Relaxed structures from a DFT study of perovskite SrTiO3 with 4 Ca for Sr in 8 formula units; one quasi-random cell, (110) film at -2% biaxial strain

They can include metastable forms, forms that only their symmetry keeps from distorting, and reference structures, such as a clean host or a free molecule. Many lattices were held, and may come from another functional. Learned potentials proposed many of the starting structures, and made any amorphous part.

A crystal, started in the perovskite structure (CaSrTi2O6), loosely relaxed in PBEsol while clamped as a (110) film:
{"group": "Pm", "cell": {"a": 7.67, "b": 7.572, "c": 7.705, "beta": 91.72}, "sites": [["Ca", "1a", 0.5026, 0, 0.5182], ["Ca", "1a", 0.9972, 0, 0.4986], ["Ca", "1b", 0.5019, 0.5, 0.486], ["Ca", "1b", 0.5068, 0.5, 0.004], ["O", "1a", 0.2145, 0, 0.7176], ["O", "1a", 0.297, 0, 0.2849], ["O", "1a", 0.7084, 0, 0.2898], ["O", "1a", 0.784, 0, 0.7135], ["O", "1b", 0.2127, 0.5, 0.233], ["O", "1b", 0.2889, 0.5, 0.7857], ["O", "1b", 0.7107, 0.5, 0.7855], ["O", "1b", 0.7899, 0.5, 0.227], ["O", "2c", 0.0001, 0.2819, 0.7375], ["O", "2c", 0.0016, 0.2101, 0.2772], ["O", "2c", 0.2382, 0.2248, 0.0035], ["O", "2c", 0.2753, 0.2823, 0.5032], ["O", "2c", 0.5011, 0.2067, 0.7629], ["O", "2c", 0.5013, 0.2947, 0.2319], ["O", "2c", 0.7276, 0.285, 0.5022], ["O", "2c", 0.7627, 0.2226, 0.0039], ["Sr", "1a", 0.0023, 0, 0.988], ["Sr", "1a", 0.5002, 0, 0.0152], ["Sr", "1b", 0.0029, 0.5, 0.9861], ["Sr", "1b", 0.0044, 0.5, 0.487], ["Ti", "2c", 0.2548, 0.2497, 0.2494], ["Ti", "2c", 0.2564, 0.2509, 0.7454], ["Ti", "2c", 0.7488, 0.252, 0.7431], ["Ti", "2c", 0.7527, 0.249, 0.2477]]}

A crystal, started in the perovskite structure (CaSrTi2O6), relaxed in PBEsol while clamped as a (110) film:
{"group": "Pm", "cell": {"a": 7.657, "b": 7.572, "c": 7.756, "beta": 91.99}, "sites": [["Ca", "1a", 0.4975, 0, 0.4892], ["Ca", "1a", 0.9976, 0, 0.5488], ["Ca", "1b", 0.4927, 0.5, 0.4997], ["Ca", "1b", 0.4979, 0.5, 0.0526], ["O", "1a", 0.2244, 0, 0.7775], ["O", "1a", 0.2743, 0, 0.2123], ["O", "1a", 0.7288, 0, 0.2104], ["O", "1a", 0.7734, 0, 0.7721], ["O", "1b", 0.2382, 0.5, 0.277], ["O", "1b", 0.2765, 0.5, 0.7001], ["O", "1b", 0.7245, 0.5, 0.6974], ["O", "1b", 0.7616, 0.5, 0.2694], ["O", "2c", 0.0002, 0.2761, 0.7671], ["O", "2c", 0.2171, 0.2106, 0.4944], ["O", "2c", 0.2839, 0.2844, 0.9934], ["O", "2c", 0.498, 0.217, 0.7049], ["O", "2c", 0.4999, 0.268, 0.2845], ["O", "2c", 0.714, 0.2834, 0.9901], ["O", "2c", 0.7826, 0.2126, 0.494], ["O", "2c", 0.9987, 0.2401, 0.2143], ["Sr", "1a", 0.4975, 0, 0.986], ["Sr", "1a", 0.9988, 0, 0.0035], ["Sr", "1b", 0.9951, 0.5, 0.0139], ["Sr", "1b", 0.9965, 0.5, 0.511], ["Ti", "2c", 0.2446, 0.2449, 0.2638], ["Ti", "2c", 0.2509, 0.2551, 0.7582], ["Ti", "2c", 0.7393, 0.2539, 0.7553], ["Ti", "2c", 0.7505, 0.2451, 0.2621]]}

A crystal, started in the perovskite structure (CaSrTi2O6), relaxed in r2SCAN+rVV10 while clamped as a (110) film:
{"group": "Pm", "cell": {"a": 7.676, "b": 7.58, "c": 7.75, "beta": 91.96}, "sites": [["Ca", "1a", 0.4981, 0, 0.4899], ["Ca", "1a", 0.9976, 0, 0.5451], ["Ca", "1b", 0.4939, 0.5, 0.4988], ["Ca", "1b", 0.4977, 0.5, 0.0484], ["O", "1a", 0.2256, 0, 0.7769], ["O", "1a", 0.2707, 0, 0.2129], ["O", "1a", 0.7317, 0, 0.2115], ["O", "1a", 0.7718, 0, 0.7719], ["O", "1b", 0.2412, 0.5, 0.2776], ["O", "1b", 0.2763, 0.5, 0.702], ["O", "1b", 0.7251, 0.5, 0.6995], ["O", "1b", 0.7573, 0.5, 0.2713], ["O", "2c", 0.0003, 0.2745, 0.7664], ["O", "2c", 0.2186, 0.2111, 0.4947], ["O", "2c", 0.2823, 0.2838, 0.9937], ["O", "2c", 0.4983, 0.2187, 0.7066], ["O", "2c", 0.4996, 0.2644, 0.2831], ["O", "2c", 0.7155, 0.2829, 0.9908], ["O", "2c", 0.7806, 0.2129, 0.4944], ["O", "2c", 0.9985, 0.2422, 0.2172], ["Sr", "1a", 0.4975, 0, 0.9879], ["Sr", "1a", 0.9987, 0, 0.0033], ["Sr", "1b", 0.9955, 0.5, 0.012], ["Sr", "1b", 0.997, 0.5, 0.5092], ["Ti", "2c", 0.2452, 0.2451, 0.2631], ["Ti", "2c", 0.251, 0.2545, 0.7573], ["Ti", "2c", 0.7396, 0.2535, 0.7547], ["Ti", "2c", 0.7502, 0.2453, 0.2614]]}

A crystal, started in the perovskite structure (CaSrTi2O6), relaxed in LDA while clamped as a (110) film:
{"group": "Pm", "cell": {"a": 7.591, "b": 7.492, "c": 7.665, "beta": 92.03}, "sites": [["Ca", "1a", 0.503, 0, 0.4856], ["Ca", "1a", 0.9978, 0, 0.5483], ["Ca", "1b", 0.4927, 0.5, 0.499], ["Ca", "1b", 0.4975, 0.5, 0.0526], ["O", "1a", 0.2221, 0, 0.7785], ["O", "1a", 0.2775, 0, 0.2123], ["O", "1a", 0.7247, 0, 0.2105], ["O", "1a", 0.774, 0, 0.7736], ["O", "1b", 0.2357, 0.5, 0.2777], ["O", "1b", 0.2776, 0.5, 0.6998], ["O", "1b", 0.723, 0.5, 0.6959], ["O", "1b", 0.7628, 0.5, 0.2705], ["O", "2c", 0.2157, 0.2105, 0.4956], ["O", "2c", 0.2833, 0.2846, 0.9949], ["O", "2c", 0.4975, 0.2149, 0.7047], ["O", "2c", 0.4995, 0.2708, 0.2861], ["O", "2c", 0.7131, 0.2842, 0.9916], ["O", "2c", 0.7815, 0.2108, 0.495], ["O", "2c", 0.9981, 0.2382, 0.2149], ["O", "2c", 0.9994, 0.2772, 0.7676], ["Sr", "1a", 0.4979, 0, 0.9831], ["Sr", "1a", 0.9997, 0, 0.0031], ["Sr", "1b", 0.9963, 0.5, 0.0144], ["Sr", "1b", 0.9971, 0.5, 0.5109], ["Ti", "2c", 0.246, 0.245, 0.263], ["Ti", "2c", 0.252, 0.2545, 0.7566], ["Ti", "2c", 0.7406, 0.254, 0.7542], ["Ti", "2c", 0.7511, 0.2454, 0.2603]]}
